Relaxed surfaces of MgNiO2 (R-3m)

Miller indices refer to the conventional cell with roughly a = 3.0 Å, c = 14.4 Å. A slab's termination, or an adsorbate's site, needn't be the most stable one. Unless it was free, the lattice is the bulk crystal's, which may come from another functional.

A (10-14) slab (10 Mg, 10 Ni and 20 O atoms), relaxed in r2SCAN:
40
Lattice="2.9744 0 0 0 11.7776 0 0 0 22.7021" pbc="T T F"
Ni 0 0.059 7.203
O 1.487 1.534 7.153
Mg 0 2.997 7.191
O 1.487 4.473 7.165
Ni 0 5.948 7.203
O 1.487 7.423 7.153
Mg 0 8.886 7.191
O 1.487 10.362 7.165
Mg 1.487 4.502 9.249
Mg 1.487 10.391 9.249
O 0 0.084 9.258
Ni 1.487 1.565 9.253
O 0 3.041 9.262
O 0 5.973 9.258
Ni 1.487 7.454 9.253
O 0 8.93 9.262
O 1.487 4.55 11.34
O 1.487 10.439 11.34
Mg 0 0.121 11.351
O 1.487 1.58 11.362
Ni 0 3.065 11.351
Mg 0 6.01 11.351
O 1.487 7.469 11.362
Ni 0 8.954 11.351
O 0 0.157 13.444
O 0 3.09 13.441
Ni 1.487 4.565 13.45
O 0 6.046 13.444
O 0 8.978 13.441
Ni 1.487 10.454 13.45
Mg 1.487 1.628 13.453
Mg 1.487 7.517 13.453
Ni 0 0.183 15.499
O 1.487 1.657 15.537
Mg 0 3.133 15.511
O 1.487 4.596 15.549
Ni 0 6.072 15.499
O 1.487 7.546 15.537
Mg 0 9.022 15.511
O 1.487 10.485 15.549
